Relaxed structures from a DFT study of the aqueous equilibrium [Hf(OH)2(H2O)6]²⁺ + NH2OH ⇌ [Hf(NH2O)(OH)(H2O)5]²⁺ + 2 H2O; ligand, in any protonation state: hydroxylamine

They can include metastable forms and fragments. Learned potentials proposed many of the starting structures.

A dissolved species (13 H, 1 Hf, 1 N and 7 O atoms, charge +2, singlet), relaxed in B3LYP-D4 in a continuum of water:
22
pbc="F F F"
Hf -0.182 -0.157 -0.332
N -1.349 -1.141 2.378
O -0.204 -1.071 1.606
H -1.22 -0.634 3.266
H -2.129 -0.703 1.823
O -0.963 1.526 -1.637
O 1.393 0.461 -1.942
O 1.849 -1.147 0.211
O 0.749 1.635 0.721
O -0.527 -1.66 -1.579
O -2.117 0.046 0.252
H -1.578 -2.122 2.595
H -0.347 1.999 -2.219
H -1.609 2.17 -1.304
H 1.792 -0.262 -2.454
H 2.127 1.033 -1.663
H 1.916 -1.458 1.13
H 2.688 -0.706 0
H 1.447 1.489 1.381
H 0.996 2.432 0.222
H 0.108 -2.105 -2.158
H -2.84 0.377 -0.297

A dissolved species (15 H, 1 Hf, 1 N and 8 O atoms, charge +2, singlet), relaxed in B3LYP-D4 in a continuum of water:
25
pbc="F F F"
Hf 0.077 0.143 0.294
N -1.213 -2.054 -1.486
O -0.121 -1.211 -1.414
H -1.992 -1.617 -2.003
H -0.959 -2.931 -1.962
O 1.404 -0.688 1.976
O 1.725 1.755 0.851
O 0.112 1.675 -1.44
O -2.109 0.526 -0.596
O 2.142 -0.354 -0.681
O -1.015 -1.418 1.037
O -0.715 1.43 1.646
H 1.326 2.547 1.246
H 0.955 2.105 -1.656
H 2.033 -0.058 2.366
H -1.659 1.398 1.853
H -2.794 0.19 0.004
H 2.939 -0.441 -0.134
H -1.415 -1.367 1.915
H -1.53 -2.253 -0.507
H 2.4 2.063 0.225
H 0.927 -1.102 2.713
H 2.076 -1.167 -1.212
H -0.258 1.371 -2.286
H -2.337 1.457 -0.752

A dissolved species (13 H, 1 Hf, 1 N and 7 O atoms, charge +2, singlet), relaxed in B3LYP-D4 in a continuum of water:
22
pbc="F F F"
Hf -0.098 -0.059 -0.323
N -2.301 0.055 -0.676
O -1.753 -1.251 -0.571
H -2.72 0.194 -1.601
H -3.003 0.207 0.055
O 0.157 0.435 -2.256
O 0.258 -1.683 1.325
O 1.052 -1.854 -1.158
O -0.066 2.237 -0.402
O 1.991 0.411 0.409
O -0.889 0.76 1.675
H 0.188 -0.232 -2.957
H 0.876 -1.486 2.048
H -0.546 -2.035 1.743
H 1.396 -2.494 -0.513
H 1.75 -1.702 -1.815
H 0.35 2.744 0.315
H 0.295 2.582 -1.236
H 2.578 -0.278 0.762
H 2.171 1.223 0.911
H -1.276 1.647 1.761
H -0.412 0.58 2.502

A dissolved species (11 H, 1 Hf, 1 N and 6 O atoms, charge +2, singlet), relaxed in B3LYP-D4 in a continuum of water:
19
pbc="F F F"
Hf -0.359 -0.165 -0.784
N -1.34 -0.536 2.171
O -1.252 -1.038 0.889
H -2.305 -0.23 2.376
H -0.708 0.277 2.299
O -0.828 -1.573 -2.071
O 0.424 1.315 0.797
O 1.183 0.763 -2.118
O -1.692 1.2 -1.226
O 1.509 -1.224 -0.037
H 1.841 0.21 -2.574
H 1.347 1.291 1.101
H -0.482 -2.451 -2.28
H -1.964 2.096 -0.992
H 1.508 -1.632 0.845
H 0.16 2.25 0.762
H 1.642 1.572 -1.835
H -1.082 -1.263 2.857
H 2.4 -0.863 -0.182

A dissolved species (11 H, 1 Hf, 1 N and 6 O atoms, charge +2, singlet), relaxed in B3LYP-D4 in a continuum of water:
19
pbc="F F F"
Hf -0.478 -0.563 0.106
N -0.134 2.073 1.75
O -0.286 0.702 1.763
H 0.441 2.372 2.553
H -1.051 2.546 1.817
O -1.127 -2.06 1.143
O -0.238 -1.609 -1.87
O 1.647 -1.312 0.297
O 0.698 1.169 -0.843
O -2.118 0.214 -0.655
H 1.665 1.145 -0.944
H 2.336 -1.1 -0.356
H 0.628 -1.893 -2.208
H -2.364 0.716 -1.442
H -1.329 -2.811 1.709
H 0.33 2.388 0.876
H 0.343 1.579 -1.65
H -0.77 -1.331 -2.635
H 1.806 -2.225 0.589

A dissolved species (15 H, 1 Hf, 1 N and 8 O atoms, charge +2, singlet), relaxed in B3LYP-D4 in a continuum of water:
25
pbc="F F F"
Hf -0.086 0.153 0.164
N -0.209 0.936 2.282
O 0.789 -0.041 2.036
H 0.221 1.816 2.578
H -0.866 0.607 2.994
O -1.678 -1.097 1.299
O -1.61 -1.015 -1.327
O 0.993 2.203 0.204
O 2.297 -0.063 -0.178
O -1.629 1.403 -0.3
O 0.534 -2.099 -0.048
O 0.54 0.574 -2.045
H -2.231 -1.598 0.675
H -1.358 -1.738 1.956
H -2.184 -0.365 -1.766
H -1.228 -1.559 -2.034
H 0.53 2.914 -0.268
H 1.893 2.163 -0.162
H 2.745 -0.493 0.568
H 2.674 -0.459 -0.981
H -1.866 2.101 0.324
H -0.164 -2.771 -0.116
H 1.195 -2.333 -0.719
H 0.883 -0.178 -2.558
H -0.187 0.939 -2.577

A dissolved species with 12 outer waters (37 H, 1 Hf, 1 N and 19 O atoms, charge +2, singlet), relaxed in B3LYP-D4 in a continuum of water:
58
pbc="F F F"
Hf -1.262 -0.428 -0.578
N -2.288 -1.31 2.256
O -1.398 -1.616 1.236
H -1.75 -0.934 3.069
H -2.93 -0.571 1.874
O -2.166 0.933 -2.142
O 0.096 -0.391 -2.439
O 0.811 -1.164 0.037
O -0.228 1.537 -0.078
O -1.994 -2.024 -1.546
O -2.9 0.313 0.395
H -2.82 -2.145 2.535
H -1.518 1.474 -2.672
H -2.858 1.568 -1.827
H 0.371 -1.276 -2.821
H 0.882 0.175 -2.441
H 1.004 -1.316 0.999
H 1.61 -0.706 -0.336
H 0.163 1.583 0.842
H 0.501 1.845 -0.685
H -1.901 -2.184 -2.494
H -3.422 1.076 0.097
O 1.779 2.311 -1.682
H 2.195 3.158 -1.463
H 2.409 1.605 -1.389
O -0.323 -0.215 3.928
H 0.042 0.581 3.47
H -0.317 -0.011 4.875
O 0.711 -2.78 -3.414
H 0.94 -3.273 -2.59
H 1.511 -2.806 -3.961
O 3.207 0.287 2.018
H 2.807 -0.573 2.278
H 3.987 0.406 2.582
O -3.886 2.649 -0.963
H -4.581 3.15 -1.416
H -3.199 3.3 -0.676
O 0.868 1.684 2.349
H 1.778 1.302 2.275
H 0.986 2.597 2.653
O 1.207 -3.781 -0.892
H 2.143 -4.007 -0.776
H 1.126 -2.855 -0.569
O -0.059 -3.969 1.743
H -0.613 -3.178 1.535
H 0.365 -4.175 0.888
O 1.515 -1.81 2.609
H 1.135 -2.704 2.457
H 0.87 -1.35 3.195
O -1.687 3.968 -0.082
H -1.166 3.135 -0.084
H -1.249 4.536 -0.734
O 3.06 0.152 -0.688
H 3.777 -0.334 -1.121
H 3.318 0.244 0.263
O -0.394 2.469 -3.485
H -0.68 3.395 -3.485
H 0.415 2.453 -2.928

A dissolved species with 12 outer waters (37 H, 1 Hf, 1 N and 19 O atoms, charge +2, singlet), relaxed in B3LYP-D4 in a continuum of water:
58
pbc="F F F"
Hf -0.993 -0.397 -0.76
N -2.498 -1.149 1.873
O -1.271 -0.94 1.279
H -2.447 -0.868 2.864
H -3.22 -0.606 1.358
O -1.657 0.979 -2.435
O 0.625 -0.254 -2.394
O 0.875 -1.334 0.121
O -0.015 1.489 -0.038
O -1.392 -2.176 -1.629
O -3.004 -0.033 -0.416
H -2.746 -2.154 1.775
H -0.926 1.232 -3.02
H -2.167 1.809 -2.216
H 0.846 -1.149 -2.76
H 1.489 0.146 -2.114
H 1.09 -1.201 1.075
H 1.707 -1.597 -0.353
H 0.9 1.448 0.361
H -0.046 2.33 -0.589
H -0.683 -2.66 -2.089
H -3.593 0.04 -1.18
O -2.723 -3.59 0.393
H -2.221 -3.167 -0.346
H -2.206 -4.374 0.63
O -0.751 0.179 3.988
H -0.674 0.457 4.913
H -0.955 1.003 3.482
O 3.095 -2.069 -1.2
H 3.82 -2.478 -0.67
H 3.369 -1.151 -1.413
O 1.17 -2.844 -2.972
H 1.48 -3.142 -3.84
H 1.973 -2.77 -2.404
O -2.831 3.267 -1.678
H -3.195 3.06 -0.773
H -3.537 3.706 -2.174
O -1.298 2.326 2.336
H -0.902 3.169 2.603
H -0.814 2.059 1.522
O 3.043 0.67 -1.543
H 2.939 0.98 -0.614
H 3.537 1.361 -2.01
O -3.628 2.365 0.732
H -2.902 2.502 1.378
H -3.446 1.456 0.381
O -0.152 3.716 -1.444
H -1.13 3.759 -1.565
H 0.079 4.496 -0.916
O 2.409 1.341 1.064
H 2.226 0.657 1.756
H 2.712 2.134 1.532
O 1.539 -0.645 2.7
H 0.746 -0.381 3.235
H 2.097 -1.182 3.282
O 5.023 -3.301 0.319
H 5.64 -3.834 -0.209
H 5.594 -2.69 0.812

A dissolved species with 12 outer waters (37 H, 1 Hf, 1 N and 19 O atoms, charge +2, singlet), relaxed in B3LYP-D4 in a continuum of water:
58
pbc="F F F"
Hf -1.151 0.135 -0.896
N -3.334 0.555 -1.352
O -3.005 -0.804 -1.105
H -3.717 0.653 -2.296
H -4.018 0.881 -0.662
O -0.945 0.297 -2.938
O -1.159 -1.204 0.938
O -0.268 -1.834 -1.515
O -0.672 2.349 -1.284
O 0.951 0.364 -0.162
O -1.864 1.379 0.879
H -1.017 -0.506 -3.47
H -0.6 -1.144 1.749
H -2.013 -1.623 1.183
H 0 -2.51 -0.842
H 0.452 -1.82 -2.205
H -0.068 2.725 -0.592
H -0.2 2.497 -2.143
H 1.424 -0.372 0.317
H 1.174 1.247 0.258
H -2.059 2.315 0.724
H -1.472 1.315 1.797
O -1.737 -4.429 1.533
H -2.457 -3.801 1.305
H -2.07 -5.302 1.276
O 0.555 -3.726 0.245
H 0.914 -4.52 -0.18
H -0.26 -4.019 0.734
O -0.81 1.306 3.317
H -1.47 1.253 4.026
H -0.295 0.462 3.362
O 0.635 2.297 -3.691
H 1.494 1.953 -3.371
H 0.054 1.491 -3.639
O 2.142 -1.674 1.093
H 3.093 -1.834 1.002
H 1.68 -2.498 0.798
O 2.63 0.714 -2.432
H 3.55 0.832 -2.151
H 2.109 0.634 -1.603
O 0.861 3.486 3.164
H 0.227 2.748 3.328
H 0.351 4.297 3.312
O -3.612 -2.397 0.978
H -4.307 -2.1 1.585
H -3.657 -1.803 0.188
O 1.252 2.862 0.549
H 1.145 3.168 1.485
H 2.064 3.288 0.183
O 1.697 -1.719 -3.339
H 2.157 -0.884 -3.085
H 2.358 -2.419 -3.225
O 0.482 -1.067 3.125
H 1.265 -1.288 2.566
H 0.392 -1.785 3.769
O 3.476 4.013 -0.583
H 4.286 3.494 -0.459
H 3.372 4.073 -1.546

A dissolved species with 12 outer waters (37 H, 1 Hf, 1 N and 19 O atoms, charge +2, singlet), relaxed in B3LYP-D4 in a continuum of water:
58
pbc="F F F"
Hf -0.502 -0.105 -0.167
N -2.645 0.225 -0.816
O -2.273 -1.128 -0.604
H -2.923 0.361 -1.794
H -3.411 0.485 -0.188
O -0.071 0.335 -2.153
O -0.356 -1.648 1.517
O 0.408 -2.025 -0.947
O -0.29 2.175 -0.201
O 1.542 0.189 0.582
O -1.571 0.735 1.661
H 0.372 -0.347 -2.693
H 0.162 -1.476 2.341
H -1.241 -2.002 1.78
H 0.897 -2.685 -0.403
H 0.666 -2.135 -1.894
H 0.046 2.602 0.63
H 0.247 2.54 -0.948
H 2.14 -0.519 0.94
H 2.063 1.042 0.55
H -2.063 1.584 1.523
H -1.015 0.865 2.474
O 1.87 -3.859 0.478
H 2.369 -4.481 -0.076
H 1.362 -4.414 1.092
O 0.733 3.259 2.065
H 0.539 2.598 2.773
H 0.431 4.117 2.397
O 0.07 1.21 3.753
H -0.309 1.358 4.632
H 0.604 0.38 3.815
O 3.084 -1.717 1.662
H 2.79 -2.564 1.25
H 4.049 -1.684 1.587
O -1.329 -1.799 -5.152
H -1.18 -1.631 -6.094
H -1.683 -0.949 -4.788
O -2.159 0.47 -3.851
H -1.373 0.536 -3.245
H -2.193 1.312 -4.329
O 2.933 2.445 0.654
H 2.258 2.928 1.184
H 2.946 2.892 -0.206
O 1.014 2.736 -2.509
H 1.98 2.695 -2.452
H 0.711 1.787 -2.545
O 1.306 -1.2 3.644
H 2.104 -1.4 3.099
H 1.315 -1.822 4.387
O -2.94 -2.485 1.659
H -3.502 -1.976 2.262
H -2.931 -1.971 0.815
O 0.885 -1.937 -3.586
H 1.709 -1.914 -4.096
H 0.139 -1.949 -4.241
O -2.848 3.017 0.942
H -2.798 3.778 1.541
H -2.141 3.165 0.288

A dissolved species with 12 outer waters (39 H, 1 Hf, 1 N and 20 O atoms, charge +2, singlet), relaxed in B3LYP-D4 in a continuum of water:
61
pbc="F F F"
Hf 0.216 -0.113 0.293
N -1.15 -0.757 3.07
O 0.064 -0.251 2.62
H -1.356 -0.417 4.02
H -1.876 -0.43 2.389
O -0.25 1.652 -1.046
O 2.297 0.349 -0.887
O 1.978 -1.5 0.851
O 1.332 1.611 1.243
O -0.07 -0.982 -1.56
O -1.724 0.343 0.775
H -1.14 -1.787 3.068
H 0.327 1.915 -1.802
H -0.535 2.504 -0.614
H 2.261 0.13 -1.846
H 2.61 1.28 -0.843
H 2.177 -1.648 1.82
H 2.764 -1.097 0.443
H 1.051 2.027 2.094
H 1.73 2.303 0.668
H -0.316 -1.923 -1.653
H -2.436 0.233 0.111
O -0.633 -2.184 0.84
H -1.525 -2.384 0.436
H -0.064 -2.953 0.61
O 0.33 2.213 3.66
H 0.866 2.374 4.45
H 0.273 1.232 3.546
O -0.75 -3.714 -2.016
H -0.549 -4.059 -2.899
H -0.04 -4.045 -1.427
O 2.601 3.087 -0.709
H 3.457 3.539 -0.712
H 2.249 3.137 -1.624
O 1.619 -0.221 -3.472
H 1.999 -0.935 -4.004
H 0.918 -0.626 -2.889
O -2.901 -2.83 -0.413
H -2.367 -3.189 -1.151
H -3.257 -1.969 -0.736
O 1.344 2.49 -3.122
H 0.887 2.981 -3.821
H 1.518 1.592 -3.483
O -2.099 2.643 2.208
H -1.364 2.621 2.851
H -2.002 1.793 1.705
O -1.055 3.952 0.07
H -0.294 4.484 0.347
H -1.446 3.596 0.91
O 1.165 -4.109 -0.021
H 1.421 -4.862 0.532
H 1.812 -3.402 0.169
O -3.671 -0.277 -1.162
H -4.573 0.049 -1.29
H -3.181 -0.096 -2.006
O 2.135 -1.71 3.486
H 2.831 -1.181 3.905
H 1.361 -1.097 3.382
O -1.972 -0.004 -3.251
H -1.239 -0.299 -2.649
H -1.761 0.917 -3.465

A dissolved species with 12 outer waters (39 H, 1 Hf, 1 N and 20 O atoms, charge +2, singlet), relaxed in B3LYP-D4 in a continuum of water:
61
pbc="F F F"
Hf 0.118 -0.376 -0.708
N -1.394 -1.97 1.588
O -0.539 -0.945 1.245
H -1.93 -1.671 2.424
H -2.063 -2.17 0.828
O -0.876 1.515 -1.515
O 1.721 1.108 -1.585
O 2.117 -1.046 0.204
O 0.634 1.275 0.821
O 0.36 -0.906 -2.7
O -1.928 -0.901 -0.975
H -0.846 -2.828 1.806
H -0.386 2.344 -1.31
H -1.823 1.733 -1.316
H 1.94 0.957 -2.532
H 2.596 1.124 -1.134
H 2.098 -1.141 1.19
H 2.932 -0.529 -0.004
H 0.434 1.156 1.782
H 0.54 2.227 0.583
H -0.046 -1.739 -2.978
H -2.295 -0.586 -1.813
O 0.318 -2.727 -0.716
H -0.493 -3.208 -1.009
H 0.605 -3.139 0.13
O -3.596 0.277 0.783
H -2.996 -0.209 0.144
H -4.443 -0.194 0.755
O 4.176 0.504 -0.601
H 4.559 0.212 -1.471
H 4.885 0.927 -0.095
O 1.965 -1.313 2.92
H 2.767 -1.219 3.455
H 1.351 -0.6 3.214
O 4.826 -0.375 -3.072
H 3.967 -0.206 -3.527
H 5.484 0.127 -3.575
O 0.846 -3.618 1.855
H 1.116 -4.48 2.205
H 1.339 -2.935 2.364
O 0.211 3.71 -0.28
H -0.626 4.185 -0.035
H 0.868 4.385 -0.505
O -3.342 2.421 -0.822
H -3.607 1.701 -0.194
H -4.051 2.482 -1.48
O -2.134 -3.532 -1.592
H -2.232 -2.57 -1.366
H -2.681 -4.004 -0.947
O 0.177 0.774 3.474
H -0.785 0.547 3.504
H 0.318 1.451 4.153
O 2.308 0.105 -4.092
H 1.521 -0.396 -3.718
H 2.026 0.491 -4.935
O -2.48 0.03 3.315
H -3.136 0.148 4.018
H -2.945 0.241 2.469
O -2.245 4.702 0.256
H -2.733 3.912 -0.079
H -2.471 4.762 1.196
